Relaxed structures from a DFT study of CHC adsorbed on Al/Rh-terminated RhAl(110)

They can include metastable forms and reference structures, such as a clean host or a free molecule. Learned potentials proposed many of the starting structures, and made any amorphous part.

A slab (Al32C2HRh32), relaxed in rev-vdW-DF2 with the first 32 atoms held:
67
Lattice="10.3569 0 0 -3.4523 9.7646 0 0 0 22.5" pbc="T T F"
Rh 0.863 1.221 6
Al 3.452 1.221 6
Rh 6.042 1.221 6
Al 8.631 1.221 6
Al 0 3.662 6
Rh 2.589 3.662 6
Al 5.178 3.662 6
Rh 7.768 3.662 6
Rh -0.863 6.103 6
Al 1.726 6.103 6
Rh 4.315 6.103 6
Al 6.905 6.103 6
Al -1.726 8.544 6
Rh 0.863 8.544 6
Al 3.452 8.544 6
Rh 6.042 8.544 6
Al 0 0 8.114
Rh 2.589 0 8.114
Al 5.178 0 8.114
Rh 7.768 0 8.114
Rh -0.863 2.441 8.114
Al 1.726 2.441 8.114
Rh 4.315 2.441 8.114
Al 6.905 2.441 8.114
Al -1.726 4.882 8.114
Rh 0.863 4.882 8.114
Al 3.452 4.882 8.114
Rh 6.042 4.882 8.114
Rh -2.589 7.324 8.114
Al 0 7.324 8.114
Rh 2.589 7.324 8.114
Al 5.179 7.324 8.114
Rh 0.853 1.23 10.182
Al 3.449 1.223 10.228
Rh 6.057 1.209 10.178
Al 8.632 1.22 10.249
Al 0.004 3.663 10.249
Rh 2.584 3.679 10.225
Al 5.188 3.655 10.245
Rh 7.783 3.651 10.178
Rh -0.865 6.099 10.193
Al 1.724 6.105 10.232
Rh 4.297 6.102 10.226
Al 6.901 6.106 10.228
Rh 0.866 8.547 10.193
Al 3.452 8.54 10.249
Al -1.736 8.551 10.242
Rh 6.029 8.55 10.182
Rh 2.575 0.023 12.239
Rh 4.341 2.386 12.233
Rh 6.102 4.876 12.233
Rh 7.741 7.329 12.239
Rh -0.848 2.456 12.257
Rh 0.863 4.978 12.306
Rh 2.498 7.292 12.306
Rh 4.306 9.745 12.257
Al 0 0 12.416
Al 6.91 2.437 12.409
Al 1.749 2.469 12.428
Al -1.712 4.906 12.445
Al 5.16 7.293 12.428
Al -0.097 7.392 12.447
Al 1.709 9.744 12.445
Al 3.659 4.736 12.625
C 2.381 5.641 13.752
C 1.312 6.394 14.006
H 0.844 6.725 14.936

A slab (Al32C2HRh32), relaxed in rev-vdW-DF2 with the first 32 atoms held:
67
Lattice="10.3569 0 0 -3.4523 9.7646 0 0 0 22.5" pbc="T T F"
Rh 0.863 1.221 6
Al 3.452 1.221 6
Rh 6.042 1.221 6
Al 8.631 1.221 6
Al 0 3.662 6
Rh 2.589 3.662 6
Al 5.178 3.662 6
Rh 7.768 3.662 6
Rh -0.863 6.103 6
Al 1.726 6.103 6
Rh 4.315 6.103 6
Al 6.905 6.103 6
Al -1.726 8.544 6
Rh 0.863 8.544 6
Al 3.452 8.544 6
Rh 6.042 8.544 6
Al 0 0 8.114
Rh 2.589 0 8.114
Al 5.178 0 8.114
Rh 7.768 0 8.114
Rh -0.863 2.441 8.114
Al 1.726 2.441 8.114
Rh 4.315 2.441 8.114
Al 6.905 2.441 8.114
Al -1.726 4.882 8.114
Rh 0.863 4.882 8.114
Al 3.452 4.882 8.114
Rh 6.042 4.882 8.114
Rh -2.589 7.324 8.114
Al 0 7.324 8.114
Rh 2.589 7.324 8.114
Al 5.179 7.324 8.114
Rh 0.86 1.23 10.184
Al 3.46 1.23 10.243
Rh 6.064 1.205 10.205
Al 0 3.678 10.239
Rh 2.588 3.663 10.185
Al 5.173 3.651 10.243
Rh 7.763 3.662 10.188
Rh -0.904 6.132 10.214
Al 1.711 6.098 10.239
Rh 4.306 6.103 10.184
Al 6.892 6.085 10.238
Rh 0.861 8.548 10.188
Rh 6.063 8.529 10.219
Al -1.713 8.562 10.238
Al 8.63 1.222 10.254
Al 3.451 8.545 10.254
Rh 2.603 0.02 12.242
Rh -0.869 2.482 12.243
Rh 0.848 4.893 12.245
Rh 6.027 4.862 12.242
Rh 2.549 7.315 12.243
Rh 7.742 0.018 12.314
Rh 4.315 2.441 12.253
Rh 7.743 7.341 12.321
Al 0.043 0.145 12.376
Al -1.723 4.888 12.44
Al 5.056 7.233 12.375
Al -0.004 7.319 12.44
Al 5.173 0.013 12.462
Al 6.891 2.442 12.462
Al 1.74 2.482 12.466
Al 3.418 4.855 12.467
C 6.602 8.148 13.633
C 5.52 8.911 13.88
H 5.15 9.171 14.879

A slab (Al32C2HRh32), relaxed in rev-vdW-DF2 with the first 32 atoms held:
67
Lattice="10.3569 0 0 -3.4523 9.7646 0 0 0 22.5" pbc="T T F"
Rh 0.863 1.221 6
Al 3.452 1.221 6
Rh 6.042 1.221 6
Al 8.631 1.221 6
Al 0 3.662 6
Rh 2.589 3.662 6
Al 5.178 3.662 6
Rh 7.768 3.662 6
Rh -0.863 6.103 6
Al 1.726 6.103 6
Rh 4.315 6.103 6
Al 6.905 6.103 6
Al -1.726 8.544 6
Rh 0.863 8.544 6
Al 3.452 8.544 6
Rh 6.042 8.544 6
Al 0 0 8.114
Rh 2.589 0 8.114
Al 5.178 0 8.114
Rh 7.768 0 8.114
Rh -0.863 2.441 8.114
Al 1.726 2.441 8.114
Rh 4.315 2.441 8.114
Al 6.905 2.441 8.114
Al -1.726 4.882 8.114
Rh 0.863 4.882 8.114
Al 3.452 4.882 8.114
Rh 6.042 4.882 8.114
Rh -2.589 7.324 8.114
Al 0 7.324 8.114
Rh 2.589 7.324 8.114
Al 5.179 7.324 8.114
Rh 0.849 1.241 10.208
Al 3.461 1.216 10.237
Rh 6.048 1.214 10.182
Al 8.627 1.215 10.236
Rh 7.769 3.643 10.198
Rh 2.569 3.656 10.212
Al 5.174 3.663 10.232
Rh -0.852 6.103 10.2
Rh 4.304 6.11 10.179
Al 6.899 6.107 10.242
Al -1.726 8.55 10.234
Rh 0.873 8.539 10.184
Rh 6.037 8.552 10.184
Al -0.001 3.673 10.261
Al 1.724 6.104 10.258
Al 3.453 8.546 10.253
Rh 4.332 2.45 12.233
Rh 6.004 4.898 12.242
Rh 7.747 7.356 12.245
Rh -0.864 9.757 12.232
Rh 7.778 0.028 12.253
Rh 9.451 2.543 12.343
Rh 0.773 4.946 12.342
Rh 2.586 7.327 12.262
Al 0.012 0.036 12.421
Al 5.172 0.013 12.421
Al 3.428 4.874 12.392
Al 8.532 4.95 12.425
Al 5.173 7.339 12.422
Al 1.826 2.38 12.494
Al 6.876 2.463 12.459
Al -0.02 7.348 12.454
C 0.22 3.183 13.806
C 1.274 3.804 14.234
H 1.876 4.006 15.112
